Relaxed structures from a DFT study of these cases:
- the reaction RuO4 → RuO3* + O* at a full inhibitor layer of butyl(dimethylamino)dimethylsilane (bound by SiMe2(nBu)(NMe2) → SiC8H20N* + ½ H2; 1.9 per nm²) on bare Ru(0001)
- the reaction RuO4 → RuO3* + O* at a full inhibitor layer of butyl(dimethylamino)dimethylsilane (bound by SiMe2(nBu)(NMe2) → SiC8H20N* + ½ H2; 1.9 per nm²), less one molecule per cell, on bare Ru(0001)

They can include metastable forms and reference structures, such as a clean host or a free molecule. Learned potentials proposed many of the starting structures, and made any amorphous part.

A slab (C24H60N3O4Ru101Si3), relaxed in r2SCAN+rVV10 with the first 50 atoms held:
195
Lattice="13.485 0 0 -6.7425 11.6784 0 0 0 27.5" pbc="T T F"
Ru 0 1.557 6
Ru 2.697 1.557 6
Ru 5.394 1.557 6
Ru 8.091 1.557 6
Ru 10.788 1.557 6
Ru -1.349 3.893 6
Ru 1.348 3.893 6
Ru 4.045 3.893 6
Ru 6.742 3.893 6
Ru 9.439 3.893 6
Ru -2.697 6.229 6
Ru 0 6.229 6
Ru 2.697 6.229 6
Ru 5.394 6.229 6
Ru 8.091 6.229 6
Ru -4.046 8.564 6
Ru -1.349 8.564 6
Ru 1.348 8.564 6
Ru 4.045 8.564 6
Ru 6.742 8.564 6
Ru -5.394 10.9 6
Ru -2.697 10.9 6
Ru 0 10.9 6
Ru 2.697 10.9 6
Ru 5.394 10.9 6
Ru 1.348 0.779 8.126
Ru 4.045 0.779 8.126
Ru 6.742 0.779 8.126
Ru 9.439 0.779 8.126
Ru 12.136 0.779 8.126
Ru 0 3.114 8.126
Ru 2.697 3.114 8.126
Ru 5.394 3.114 8.126
Ru 8.091 3.114 8.126
Ru 10.788 3.114 8.126
Ru -1.349 5.45 8.126
Ru 1.348 5.45 8.126
Ru 4.045 5.45 8.126
Ru 6.742 5.45 8.126
Ru 9.439 5.45 8.126
Ru -2.697 7.786 8.126
Ru 0 7.786 8.126
Ru 2.697 7.786 8.126
Ru 5.394 7.786 8.126
Ru 8.091 7.786 8.126
Ru -4.046 10.121 8.126
Ru -1.349 10.121 8.126
Ru 1.348 10.121 8.126
Ru 4.045 10.121 8.126
Ru 6.742 10.121 8.126
Ru -0.013 1.548 10.244
Ru 10.792 1.555 10.248
Ru -1.353 3.894 10.242
Ru 1.344 3.888 10.246
Ru 4.027 3.89 10.24
Ru 6.731 3.908 10.248
Ru 9.441 3.882 10.239
Ru -2.68 6.226 10.242
Ru 8.085 6.222 10.242
Ru -4.051 8.554 10.245
Ru 6.728 8.563 10.245
Ru -5.393 10.886 10.222
Ru 0.005 10.898 10.243
Ru 2.711 1.557 10.262
Ru 5.376 1.568 10.256
Ru 8.092 1.551 10.254
Ru 0.012 6.236 10.261
Ru 2.696 6.219 10.261
Ru 5.408 6.213 10.27
Ru -1.33 8.561 10.256
Ru 1.344 8.57 10.26
Ru 4.042 8.57 10.263
Ru -2.67 10.914 10.262
Ru 2.701 10.893 10.257
Ru 5.385 10.903 10.262
Ru 1.294 0.766 12.27
Ru 6.721 0.785 12.306
Ru 9.422 0.753 12.294
Ru -0.015 3.121 12.323
Ru 5.435 3.117 12.34
Ru 8.069 3.083 12.278
Ru 10.823 3.141 12.261
Ru -1.315 5.404 12.279
Ru 4.038 5.443 12.317
Ru 9.499 5.431 12.289
Ru 1.381 5.464 12.293
Ru -2.698 7.805 12.276
Ru 2.7 7.758 12.286
Ru 5.363 7.776 12.279
Ru 8.066 7.824 12.275
Ru -4.028 10.118 12.258
Ru -1.361 10.057 12.345
Ru 1.321 10.126 12.291
Ru 6.767 10.151 12.283
Ru 4.032 0.743 12.415
Ru 12.072 0.789 12.395
Ru 6.847 5.482 12.403
Ru 0.04 7.757 12.426
Ru 4.056 10.076 12.355
Ru 2.73 3.145 12.479
O 1.314 2.205 13.653
C 6.632 2.638 14.039
C -2.448 9.236 14.042
H -2.873 8.163 14.145
O 3.314 0.509 14.237
H 7.702 2.983 14.209
H 9.539 5.906 14.165
H 7.901 7.794 14.305
H 7.493 10.128 14.264
H 9.631 0.431 14.376
H 6.627 1.576 14.403
H 5.017 5.645 14.435
N 7.396 5.701 14.453
C 4.198 9.755 14.487
H -3.259 9.864 14.466
H 10.046 2.188 14.556
N 11.709 0.886 14.682
H 8.936 4.274 14.738
H 6.188 7.405 14.73
N -0.068 7.639 14.744
C 8.737 5.341 14.79
H 0.043 5.527 14.789
H -1.614 6.171 14.751
H 4.463 8.722 14.759
C 10.281 1.172 14.896
Ru 3.031 2.218 14.891
H -1.199 2.91 14.87
H 1.907 6.92 14.949
C 7.215 7.054 14.864
H 3.186 9.902 14.884
H 0.582 10.801 14.947
H 3.602 4.731 14.952
H 1.742 8.68 15.072
C -0.609 6.325 15.162
C 7.145 10.562 15.226
C 4.6 5.052 15.269
C 1.282 7.733 15.339
Si -1.111 9.023 15.324
H 0.034 1.768 15.39
C -1.033 1.958 15.387
Si 5.318 10.921 15.372
H -5.716 11.446 15.382
Si 5.671 3.489 15.497
H -0.913 11.357 15.64
C -0.149 10.567 15.734
H 9.022 5.69 15.796
O 4.681 2.241 15.9
H 7.51 7.217 15.916
H 10.01 1.104 15.959
O 2.016 3.029 15.979
H 7.432 9.814 15.972
H 4.012 6.907 16.221
H -0.655 6.244 16.256
H 12.097 2.057 16.419
H 1.241 7.64 16.434
C 4.434 5.933 16.512
H 8.099 0.899 16.74
H -2.702 7.682 16.714
H 7.756 3.156 16.859
C 6.849 3.758 16.942
C -1.969 8.471 16.904
H 7.148 4.803 17.03
H 5.408 6.158 16.961
H 5.915 8.567 16.973
H 2.536 5.132 17.11
H 1.432 10.089 17.145
C 0.493 10.657 17.123
C 4.898 11.037 17.227
H -2.51 9.331 17.311
H 3.906 10.592 17.375
C 7.495 0.425 17.521
H 11.534 0.41 17.516
H 6.54 0.96 17.515
C 3.521 5.298 17.557
H -1.287 8.117 17.681
H 3.889 4.296 17.805
H 6.345 3.467 17.868
H -0.153 10.2 17.88
C 5.882 8.841 18.033
H 6.908 10.739 17.981
C 5.897 10.358 18.171
H 4.92 8.464 18.393
H 7.992 8.475 18.38
H 2.979 7.122 18.602
H 6.966 7.067 18.681
C 3.387 6.131 18.823
C 7.021 8.155 18.772
H 9.145 0.069 18.889
C 8.174 0.573 18.874
H 8.339 1.623 19.125
H 5.672 10.62 19.211
H 4.356 6.275 19.309
H 2.722 5.653 19.545
H 7.563 0.135 19.666
H 7.004 8.399 19.836

A slab (C24H60N3O4Ru101Si3), relaxed in r2SCAN+rVV10 with the first 50 atoms held:
195
Lattice="13.485 0 0 -6.7425 11.6784 0 0 0 27.5" pbc="T T F"
Ru 0 1.557 6
Ru 2.697 1.557 6
Ru 5.394 1.557 6
Ru 8.091 1.557 6
Ru 10.788 1.557 6
Ru -1.349 3.893 6
Ru 1.348 3.893 6
Ru 4.045 3.893 6
Ru 6.742 3.893 6
Ru 9.439 3.893 6
Ru -2.697 6.229 6
Ru 0 6.229 6
Ru 2.697 6.229 6
Ru 5.394 6.229 6
Ru 8.091 6.229 6
Ru -4.046 8.564 6
Ru -1.349 8.564 6
Ru 1.348 8.564 6
Ru 4.045 8.564 6
Ru 6.742 8.564 6
Ru -5.394 10.9 6
Ru -2.697 10.9 6
Ru 0 10.9 6
Ru 2.697 10.9 6
Ru 5.394 10.9 6
Ru 1.348 0.779 8.126
Ru 4.045 0.779 8.126
Ru 6.742 0.779 8.126
Ru 9.439 0.779 8.126
Ru 12.136 0.779 8.126
Ru 0 3.114 8.126
Ru 2.697 3.114 8.126
Ru 5.394 3.114 8.126
Ru 8.091 3.114 8.126
Ru 10.788 3.114 8.126
Ru -1.349 5.45 8.126
Ru 1.348 5.45 8.126
Ru 4.045 5.45 8.126
Ru 6.742 5.45 8.126
Ru 9.439 5.45 8.126
Ru -2.697 7.786 8.126
Ru 0 7.786 8.126
Ru 2.697 7.786 8.126
Ru 5.394 7.786 8.126
Ru 8.091 7.786 8.126
Ru -4.046 10.121 8.126
Ru -1.349 10.121 8.126
Ru 1.348 10.121 8.126
Ru 4.045 10.121 8.126
Ru 6.742 10.121 8.126
Ru 5.39 1.57 10.224
Ru -1.355 3.883 10.225
Ru 4.044 3.886 10.245
Ru 2.698 6.238 10.241
Ru 5.394 6.219 10.25
Ru 8.102 6.223 10.249
Ru -4.058 8.566 10.227
Ru -1.328 8.572 10.245
Ru 4.038 8.554 10.239
Ru -5.396 10.904 10.237
Ru 0.005 10.898 10.238
Ru 2.694 10.905 10.247
Ru 5.399 10.901 10.249
Ru -0.006 1.548 10.278
Ru 2.694 1.552 10.255
Ru 8.09 1.56 10.273
Ru 10.807 1.565 10.29
Ru 1.344 3.881 10.253
Ru 6.753 3.884 10.263
Ru 9.455 3.877 10.265
Ru -2.688 6.211 10.259
Ru -0.009 6.234 10.257
Ru 1.343 8.572 10.255
Ru 6.75 8.567 10.259
Ru -2.681 10.904 10.259
Ru 1.351 0.779 12.293
Ru 4.036 0.791 12.33
Ru 6.719 0.764 12.326
Ru 9.436 0.753 12.299
Ru 0.113 3.06 12.348
Ru 2.646 3.109 12.293
Ru 4.042 5.426 12.307
Ru -1.328 5.521 12.324
Ru 1.389 5.453 12.262
Ru 6.709 5.47 12.275
Ru -2.688 7.801 12.267
Ru 2.663 7.778 12.278
Ru 5.425 7.789 12.299
Ru 8.075 7.786 12.282
Ru -4.052 10.136 12.281
Ru -1.378 10.064 12.35
Ru 1.334 10.148 12.282
Ru 4.031 10.092 12.286
Ru 6.697 10.091 12.329
Ru 12.132 0.731 12.417
Ru 5.365 3.106 12.364
Ru 8.05 3.081 12.376
Ru 10.764 3.094 12.418
Ru 9.406 5.554 12.366
Ru 0.036 7.759 12.398
O -1.216 3.921 13.477
C 5.304 1.729 14.025
C 5.469 9.416 14.006
H -2.888 8.173 14.104
C -2.367 9.215 14.064
H 4.452 0.975 14.22
H 4.392 5.881 14.175
H 4.35 9.658 14.156
H 6.256 1.151 14.27
O 8.997 5.884 14.27
O 7.902 3.082 14.369
H 5.543 8.365 14.39
H 2.273 7.564 14.523
H -3.161 9.855 14.499
Ru 9.391 4.112 14.556
H 10.135 1.36 14.719
H 0.807 5.714 14.73
N 0.175 7.735 14.731
N 12.075 0.504 14.776
H 1.692 9.227 14.805
H -5.002 11.349 14.763
H 6.698 5.721 14.901
H 3.141 4.803 14.96
H -0.923 5.925 15.026
H 3.405 11.293 15.014
H 0.351 1.641 15.091
C 4.065 5.349 15.139
C 1.534 8.182 15.076
C 10.664 0.551 15.233
H -1.162 2.559 15.238
C 0.06 6.345 15.234
H 2.557 2.697 15.273
Si 6.111 10.627 15.279
C -0.679 1.608 15.446
Si -1.133 8.825 15.409
Si 5.014 2.796 15.604
N 5.111 4.531 15.637
H -5.12 9.806 15.62
C -5.539 10.817 15.553
O 10.598 3.731 15.693
H 0.467 10.728 15.746
C 6.328 5.276 15.844
H 3.859 6.205 15.797
H -1.199 11.142 15.977
C 3.232 2.461 16.111
H 1.74 8.039 16.143
H 7.116 4.64 16.24
H -2.619 6.997 16.232
C -0.452 10.375 16.227
H 10.604 0.76 16.308
H 3.113 1.381 16.269
H 0.249 6.302 16.316
H -0.687 1.456 16.534
H 6.159 6.103 16.546
H -5.365 11.319 16.509
H 7.183 2 16.559
H 5.206 8.041 16.612
H 3.728 8.968 16.566
C -2.106 7.85 16.685
H 0.766 3.491 16.784
C 6.182 2.208 16.94
C 5.493 10.14 17.013
H -2.881 8.514 17.083
C 4.672 8.856 17.113
H 3.097 4.284 17.27
H 5.783 1.292 17.377
C 2.814 3.231 17.369
H -1.522 7.484 17.532
H 4.939 10.968 17.471
H 6.392 10.022 17.63
H 6.258 2.947 17.741
C 1.322 3.167 17.672
H 1.743 9.626 17.826
C -0.29 10.317 17.752
H 1.03 2.127 17.852
H 0.556 8.338 17.918
H 2.715 7.113 18.093
H -0.041 11.315 18.127
H 3.378 2.859 18.233
H 4.271 6.291 18.202
H -1.25 10.054 18.212
C 0.774 9.355 18.262
C 4.382 8.432 18.549
C 3.665 7.091 18.637
H 1.188 5.077 18.686
C 0.925 4.03 18.862
H 3.792 9.21 19.045
H -0.149 3.984 19.051
H 5.33 8.376 19.096
H 3.445 6.812 19.669
H 1.443 3.714 19.772
C 0.871 9.359 19.781
H 1.625 8.655 20.139
H -0.085 9.081 20.231
H 1.135 10.352 20.153

A slab (C24H60N3O4Ru101Si3), relaxed in r2SCAN+rVV10 with the first 50 atoms held:
195
Lattice="13.485 0 0 -6.7425 11.6784 0 0 0 27.5" pbc="T T F"
Ru 0 1.557 6
Ru 2.697 1.557 6
Ru 5.394 1.557 6
Ru 8.091 1.557 6
Ru 10.788 1.557 6
Ru -1.349 3.893 6
Ru 1.348 3.893 6
Ru 4.045 3.893 6
Ru 6.742 3.893 6
Ru 9.439 3.893 6
Ru -2.697 6.229 6
Ru 0 6.229 6
Ru 2.697 6.229 6
Ru 5.394 6.229 6
Ru 8.091 6.229 6
Ru -4.046 8.564 6
Ru -1.349 8.564 6
Ru 1.348 8.564 6
Ru 4.045 8.564 6
Ru 6.742 8.564 6
Ru -5.394 10.9 6
Ru -2.697 10.9 6
Ru 0 10.9 6
Ru 2.697 10.9 6
Ru 5.394 10.9 6
Ru 1.348 0.779 8.126
Ru 4.045 0.779 8.126
Ru 6.742 0.779 8.126
Ru 9.439 0.779 8.126
Ru 12.136 0.779 8.126
Ru 0 3.114 8.126
Ru 2.697 3.114 8.126
Ru 5.394 3.114 8.126
Ru 8.091 3.114 8.126
Ru 10.788 3.114 8.126
Ru -1.349 5.45 8.126
Ru 1.348 5.45 8.126
Ru 4.045 5.45 8.126
Ru 6.742 5.45 8.126
Ru 9.439 5.45 8.126
Ru -2.697 7.786 8.126
Ru 0 7.786 8.126
Ru 2.697 7.786 8.126
Ru 5.394 7.786 8.126
Ru 8.091 7.786 8.126
Ru -4.046 10.121 8.126
Ru -1.349 10.121 8.126
Ru 1.348 10.121 8.126
Ru 4.045 10.121 8.126
Ru 6.742 10.121 8.126
Ru 2.704 1.557 10.246
Ru 5.382 1.555 10.242
Ru -1.345 3.89 10.218
Ru 4.035 3.901 10.22
Ru 2.693 6.231 10.239
Ru -4.057 8.549 10.23
Ru -1.329 8.568 10.245
Ru 1.347 8.57 10.246
Ru 4.043 8.562 10.247
Ru 6.749 8.573 10.244
Ru -5.399 10.91 10.242
Ru 0.005 10.892 10.237
Ru 5.388 10.905 10.236
Ru 8.103 1.549 10.256
Ru -0.007 1.557 10.283
Ru 10.81 1.563 10.284
Ru 1.341 3.875 10.263
Ru 6.736 3.902 10.258
Ru 9.45 3.884 10.299
Ru -2.704 6.204 10.252
Ru -0.003 6.24 10.256
Ru 5.4 6.216 10.255
Ru 8.075 6.218 10.287
Ru -2.674 10.901 10.255
Ru 2.693 10.906 10.25
Ru 1.376 0.801 12.296
Ru 4.02 0.779 12.291
Ru 6.726 0.778 12.318
Ru 9.447 0.766 12.296
Ru 2.681 3.105 12.297
Ru 5.408 3.064 12.307
Ru 8.059 3.075 12.313
Ru 4.019 5.436 12.269
Ru -1.331 5.543 12.31
Ru 1.392 5.451 12.275
Ru -2.676 7.789 12.266
Ru 2.702 7.78 12.273
Ru 5.391 7.786 12.267
Ru 8.05 7.812 12.307
Ru -4.016 10.136 12.263
Ru 1.351 10.145 12.281
Ru 4.005 10.097 12.274
Ru 6.766 10.085 12.302
Ru 12.15 0.663 12.418
Ru 0.089 3.077 12.361
Ru 10.739 3.081 12.435
Ru 6.671 5.441 12.408
Ru 9.443 5.464 12.382
Ru 0.061 7.777 12.393
Ru -1.384 10.082 12.356
O -1.285 3.967 13.532
C 6.532 2.46 14.038
H -2.809 8.076 14.132
C -2.386 9.157 14.068
C 7.087 9.222 14.229
H 7.586 2.807 14.285
O 9.846 5.519 14.289
H 6.505 1.408 14.423
H 8.076 8.804 14.514
H -3.222 9.731 14.514
H 3.229 3.669 14.626
H 4.015 5.773 14.589
H 2.378 7.772 14.643
H 6.33 8.52 14.594
H 4.149 10.106 14.577
N 12.205 0.098 14.746
H 1.532 1.108 14.705
H 0.989 5.869 14.714
H 5.109 7.156 14.693
N 0.265 7.853 14.701
H 10.088 0.015 14.78
N 6.079 5.265 14.788
H 1.711 9.415 14.793
Ru 10.475 3.929 15.016
H -0.759 6.002 14.986
C 4.935 6.142 15.069
C 1.581 8.378 15.111
C 4.205 11.087 15.088
H -4.209 11.395 15.078
H -0.497 2.033 15.162
C 0.2 6.463 15.202
H 7.571 6.716 15.156
H 0.078 11.063 15.192
Si 5.645 3.558 15.287
Si 6.882 10.759 15.262
C 1.607 0.221 15.352
H 11.247 1.812 15.405
Si -1.07 8.903 15.373
C 12.225 1.35 15.526
H 3.646 2.219 15.49
O 9.11 3.034 15.543
C 3.784 3.31 15.509
H 8.05 5.065 15.516
C 7.229 5.768 15.57
H 1.126 3.888 16.007
C -0.399 10.522 16.017
O -1.723 4.248 16.113
H 4.75 6.22 16.15
H 5.194 0.679 16.234
H 1.71 8.31 16.203
H 4.124 10.906 16.169
H 0.365 6.422 16.285
H -2.532 10.932 16.314
H 1.719 0.59 16.376
H -2.297 7.02 16.462
H 12.365 1.178 16.602
H 6.951 5.91 16.622
H 4.862 8.874 16.646
C -1.561 11.336 16.624
C 3.143 3.888 16.777
H 3.256 4.978 16.793
C -1.868 7.971 16.789
H 0.375 10.36 16.775
C 1.655 3.576 16.915
H 6.382 8.065 16.912
H 1.515 2.494 16.983
C 6.344 3.291 17.008
H 7.433 3.266 17.016
C 6.539 10.206 17.047
H -2.681 8.579 17.199
C 5.77 8.901 17.261
H 5.978 2.338 17.397
H 7.527 10.112 17.518
H -1.173 7.758 17.606
H 6.048 11.021 17.595
H 3.669 3.528 17.669
H 6 4.067 17.698
C 1.032 4.24 18.135
H 1.211 5.319 18.128
C -1.54 11.379 18.148
H -0.047 4.084 18.157
H 3.827 1.371 18.317
H 3.715 7.319 18.285
H 6.103 0.23 18.478
H -1.452 10.358 18.536
H -3.681 11.47 18.466
H 5.237 6.49 18.609
C 3.958 0.364 18.721
C 5.372 8.654 18.713
C 4.619 7.343 18.901
H 1.463 3.847 19.06
H 4.753 9.49 19.06
H 6.271 8.662 19.339
H 4.004 0.443 19.808
H 4.317 7.193 19.938

A slab (C24H60N3O4Ru101Si3), relaxed in r2SCAN+rVV10 with the first 50 atoms held:
195
Lattice="13.485 0 0 -6.7425 11.6784 0 0 0 27.5" pbc="T T F"
Ru 0 1.557 6
Ru 2.697 1.557 6
Ru 5.394 1.557 6
Ru 8.091 1.557 6
Ru 10.788 1.557 6
Ru -1.349 3.893 6
Ru 1.348 3.893 6
Ru 4.045 3.893 6
Ru 6.742 3.893 6
Ru 9.439 3.893 6
Ru -2.697 6.229 6
Ru 0 6.229 6
Ru 2.697 6.229 6
Ru 5.394 6.229 6
Ru 8.091 6.229 6
Ru -4.046 8.564 6
Ru -1.349 8.564 6
Ru 1.348 8.564 6
Ru 4.045 8.564 6
Ru 6.742 8.564 6
Ru -5.394 10.9 6
Ru -2.697 10.9 6
Ru 0 10.9 6
Ru 2.697 10.9 6
Ru 5.394 10.9 6
Ru 1.348 0.779 8.126
Ru 4.045 0.779 8.126
Ru 6.742 0.779 8.126
Ru 9.439 0.779 8.126
Ru 12.136 0.779 8.126
Ru 0 3.114 8.126
Ru 2.697 3.114 8.126
Ru 5.394 3.114 8.126
Ru 8.091 3.114 8.126
Ru 10.788 3.114 8.126
Ru -1.349 5.45 8.126
Ru 1.348 5.45 8.126
Ru 4.045 5.45 8.126
Ru 6.742 5.45 8.126
Ru 9.439 5.45 8.126
Ru -2.697 7.786 8.126
Ru 0 7.786 8.126
Ru 2.697 7.786 8.126
Ru 5.394 7.786 8.126
Ru 8.091 7.786 8.126
Ru -4.046 10.121 8.126
Ru -1.349 10.121 8.126
Ru 1.348 10.121 8.126
Ru 4.045 10.121 8.126
Ru 6.742 10.121 8.126
Ru 2.702 1.555 10.247
Ru 5.381 1.553 10.242
Ru -1.349 3.892 10.22
Ru 4.036 3.897 10.228
Ru -2.705 6.206 10.248
Ru 2.696 6.233 10.245
Ru -4.065 8.555 10.23
Ru -1.331 8.571 10.245
Ru 1.349 8.572 10.249
Ru 4.039 8.558 10.237
Ru 6.76 8.567 10.25
Ru -5.393 10.909 10.237
Ru 0.005 10.888 10.238
Ru 5.4 10.903 10.245
Ru 8.103 1.548 10.255
Ru -0.004 1.554 10.276
Ru 10.807 1.562 10.282
Ru 1.345 3.875 10.261
Ru 6.739 3.899 10.257
Ru 9.45 3.882 10.296
Ru -0.005 6.242 10.253
Ru 5.399 6.21 10.256
Ru 8.067 6.215 10.269
Ru -2.678 10.9 10.261
Ru 2.693 10.91 10.251
Ru 1.376 0.793 12.288
Ru 4.002 0.773 12.299
Ru 6.722 0.774 12.317
Ru 9.448 0.764 12.303
Ru 2.677 3.099 12.301
Ru 5.415 3.056 12.307
Ru 8.065 3.071 12.31
Ru 1.39 5.45 12.272
Ru 4.018 5.432 12.278
Ru -1.333 5.558 12.304
Ru -2.69 7.796 12.265
Ru 2.681 7.772 12.272
Ru 5.424 7.8 12.276
Ru 8.092 7.785 12.289
Ru -4.056 10.128 12.288
Ru 1.342 10.146 12.286
Ru 4.036 10.092 12.288
Ru 6.709 10.09 12.321
Ru 12.153 0.729 12.414
Ru 0.091 3.082 12.35
Ru 10.738 3.094 12.436
Ru 6.674 5.442 12.405
Ru 9.427 5.486 12.383
Ru 0.06 7.773 12.395
Ru -1.389 10.08 12.355
O -1.284 3.99 13.518
C 6.564 2.416 14.028
C 5.484 9.452 13.997
H -2.845 8.122 14.135
C -2.378 9.18 14.071
H 4.364 9.687 14.158
H 7.628 2.743 14.259
O 9.884 5.661 14.28
H 6.522 1.353 14.391
H 5.589 8.409 14.363
H 3.899 5.462 14.492
H -3.188 9.79 14.512
H 2.358 7.716 14.634
H 10.317 1.451 14.689
H 3.29 3.45 14.716
H 0.962 5.825 14.731
H 4.804 6.965 14.74
N 0.25 7.819 14.711
N 12.219 0.509 14.764
N 6.01 5.222 14.776
H 1.712 9.37 14.783
H -4.935 11.096 14.822
H 0.624 1.423 14.993
Ru 10.394 4.028 14.993
C 4.744 5.923 15.036
H -0.781 5.975 15.017
H -0.732 2.543 15.11
H 7.203 6.927 15.114
C 1.572 8.335 15.105
C 0.183 6.431 15.222
H 0.073 11.019 15.192
H 3.521 11.431 15.159
C 10.833 0.68 15.265
Si 5.727 3.49 15.318
Si 6.135 10.595 15.311
C -0.395 1.545 15.362
Si -1.081 8.88 15.38
H 3.831 1.998 15.487
O 8.956 3.265 15.528
H 8.006 5.397 15.461
C 7.063 5.926 15.539
C 3.895 3.094 15.565
C -5.512 10.624 15.622
H -5.172 9.586 15.717
C -0.379 10.484 16.035
H 1.245 3.472 16.133
O -1.801 4.141 16.121
H 4.486 5.899 16.103
H 1.711 8.27 16.195
H 10.825 0.993 16.314
H 0.358 6.397 16.306
H -2.48 11.07 16.273
H -2.359 7 16.401
H 4.049 8.613 16.358
H 5.391 0.7 16.455
H -0.403 1.464 16.459
H 6.788 6.025 16.598
H -5.301 11.136 16.566
C -1.495 11.321 16.691
C -1.922 7.934 16.762
H 0.422 10.311 16.762
C 3.253 3.549 16.879
H 1.761 2.022 16.977
C 1.802 3.117 17.009
H 3.291 4.639 16.969
H 5.567 8.024 16.992
C 5.39 10.181 17.014
C 6.436 3.353 17.051
H 7.511 3.509 17.088
C 4.79 8.782 17.15
H -2.738 8.549 17.155
H 4.627 10.914 17.288
H 6.22 2.363 17.461
H -1.256 7.694 17.595
H 3.821 3.166 17.733
H 5.945 4.079 17.707
H 6.188 10.299 17.757
H 2.839 6.91 17.857
C -1.544 11.162 18.208
H 0.081 3.347 18.313
C 1.135 3.627 18.277
H 1.182 4.718 18.327
C 4.124 8.539 18.5
H -1.529 10.099 18.466
H -3.686 11.36 18.459
H 3.931 1.206 18.576
H 4.366 6.383 18.562
C 3.57 7.128 18.642
H 3.319 9.272 18.634
H -0.628 11.589 18.633
C 3.976 0.144 18.829
H 1.63 3.234 19.17
H 4.847 8.736 19.299
H 3.074 6.979 19.603
H 3.979 0.059 19.916
